Relaxed structures from a DFT study of these cases:
- solid Al(C9H18NO)(C7H13N)H2 (C9H18NO has SMILES CC1(C)CCCC(C)(C)N1[O-], C7H13N has SMILES C1CN2CCC1CC2); molecular crystal, 2 formula units per primitive cell
- gaseous Al(C9H18NO)(C7H13N)H2 (C9H18NO has SMILES CC1(C)CCCC(C)(C)N1[O-], C7H13N has SMILES C1CN2CCC1CC2); 2 formula units per primitive cell

They can include metastable forms, forms that only their symmetry keeps from distorting, and reference structures, such as a clean host or a free molecule. Many lattices were held, and may come from another functional.

The crystal (Al(C9H18NO)(C7H13N)H2), relaxed in rev-vdW-DF2 with the lattice free:
{"group": "P2_1/m", "cell": {"a": 6.24, "b": 10.683, "c": 13.193, "beta": 93.05}, "sites": [["Al", "2e", 0.0088, 0.25, 0.11], ["C", "2e", 0.0519, 0.25, 0.8898], ["C", "2e", 0.1908, 0.25, 0.796], ["C", "2e", 0.3236, 0.25, 0.5161], ["C", "2e", 0.4281, 0.25, 0.8328], ["C", "4f", 0.1367, 0.0236, 0.3006], ["C", "4f", 0.2306, 0.1338, 0.4629], ["C", "4f", 0.2717, 0.1304, 0.3489], ["C", "4f", 0.3273, 0.1357, 0.9896], ["C", "4f", 0.4707, 0.1326, 0.8977], ["C", "4f", 0.49, 0.6034, 0.6688], ["H", "2e", 0.2842, 0.25, 0.5965], ["H", "2e", 0.4687, 0.75, 0.2327], ["H", "2e", 0.4991, 0.75, 0.4843], ["H", "4f", 0.0356, 0.544, 0.6948], ["H", "4f", 0.051, 0.6664, 0.109], ["H", "4f", 0.055, 0.132, 0.4712], ["H", "4f", 0.1294, 0.6225, 0.9017], ["H", "4f", 0.1545, 0.1667, 0.749], ["H", "4f", 0.1708, 0.0107, 0.2203], ["H", "4f", 0.1743, 0.5645, 0.3415], ["H", "4f", 0.2199, 0.0539, 0.9899], ["H", "4f", 0.2962, 0.0471, 0.4979], ["H", "4f", 0.3596, 0.6284, 0.0751], ["H", "4f", 0.3781, 0.6533, 0.6158], ["H", "4f", 0.4225, 0.1387, 0.0621], ["H", "4f", 0.4363, 0.0481, 0.8517], ["H", "4f", 0.4532, 0.63, 0.7466], ["H", "4f", 0.4585, 0.5023, 0.6595], ["N", "2e", 0.1872, 0.25, 0.3033], ["N", "2e", 0.1875, 0.25, 0.9868], ["O", "2e", 0.2361, 0.25, 0.1967]]}

A free molecule (1 Al, 16 C, 33 H, 2 N and 1 O atoms), relaxed in rev-vdW-DF2:
53
pbc="F F F"
H 1.143 -1.926 -1.544
H 2.833 -1.461 -1.226
H 2.298 -1.816 -2.897
H -0.498 -0.065 -2.459
H 0.483 -0.577 -3.858
H 0.247 1.15 -3.533
H 1.514 3.75 0.786
H 0.543 2.339 1.278
H 2.317 2.204 1.199
H -0.811 2.161 -0.986
H -0.134 3.811 -0.954
H 0.011 2.828 -2.422
H 1.905 2.612 -3.542
H 3.655 2.735 -3.355
H 3.766 0.512 -2.279
H 2.959 0.354 -3.854
H 3.471 2.606 -0.893
H 2.455 3.939 -1.481
H -2.475 -3.696 3.44
H -2.682 -2.227 4.412
H -3.77 -2.221 0.237
H -3.118 -3.692 0.981
H -4.066 -0.118 1.63
H -3.621 -0.12 3.345
H -4.45 -2.376 2.644
H -0.536 -1.507 3.783
H -0.329 -2.978 2.81
H -0.934 -2.975 0.487
H -1.582 -1.499 -0.257
H -1.421 0.484 2.776
H -1.862 0.485 1.057
H 1.578 -2.136 1.062
H 1.258 0.135 2.565
O 0.304 0.163 -0.182
N 1.488 0.747 -0.812
C 2 -1.363 -1.939
C 0.395 0.172 -3.056
C 1.435 2.653 0.719
C 0.027 2.787 -1.326
C 2.747 2.305 -2.899
C 2.856 0.786 -2.844
C 2.566 2.841 -1.484
C -2.425 -2.595 3.406
C -3.055 -2.592 0.989
C -3.346 -0.524 2.358
C -3.431 -2.057 2.378
C 1.65 0.115 -2.16
C 1.351 2.237 -0.755
C -1.003 -2.13 3.005
C -1.618 -2.127 0.645
C -1.902 -0.107 1.982
N -1.038 -1.309 1.757
Al 0.855 -0.717 1.265

A free molecule (1 Al, 16 C, 33 H, 2 N and 1 O atoms), relaxed in rev-vdW-DF2:
53
pbc="F F F"
H 1.799 0.817 -1.844
H 3.255 0.316 -0.949
H 3.187 1.93 -1.722
H 0.083 2.41 -0.618
H 1.43 3.457 -1.14
H 0.805 3.584 0.514
H 1.528 -1.072 2.878
H 0.562 -0.18 4.093
H -0.211 -0.801 2.612
H -0.641 1.793 3.446
H 0.014 2.948 2.271
H -0.966 1.569 1.706
H 2.115 3.633 2.296
H 3.723 3.17 2.854
H 4.011 1.613 0.956
H 3.619 3.228 0.326
H 3.022 0.818 3.144
H 1.929 1.867 4.072
H -2.605 -3.895 -3.288
H -3.202 -4.135 -1.636
H -3.105 -0.151 -3.296
H -2.276 -1.491 -4.108
H -4.04 -0.561 -0.952
H -4.341 -2.214 -0.387
H -4.382 -2.226 -2.861
H -0.954 -3.875 -0.952
H -0.472 -3.234 -2.537
H -0.359 -0.842 -2.886
H -1.305 0.199 -1.805
H -2.181 -2.405 0.536
H -2.054 -0.644 0.332
H 1.68 -1.814 -1.446
H 0.562 -2.668 0.91
O 0.3 0.141 0.207
N 1.461 0.667 0.924
C 2.601 1.17 -1.181
C 1.024 2.877 -0.296
C 0.707 -0.353 3.015
C -0.209 1.887 2.437
C 2.835 2.797 2.317
C 3.214 2.378 0.902
C 2.245 1.598 3.049
C -2.659 -3.432 -2.29
C -2.545 -1.083 -3.12
C -3.619 -1.579 -0.925
C -3.412 -2.095 -2.357
C 2.036 1.784 0.107
C 1.034 0.979 2.325
C -1.235 -3.167 -1.747
C -1.277 -0.791 -2.282
C -2.255 -1.587 -0.196
N -1.136 -1.789 -1.173
Al 0.659 -1.546 -0.235
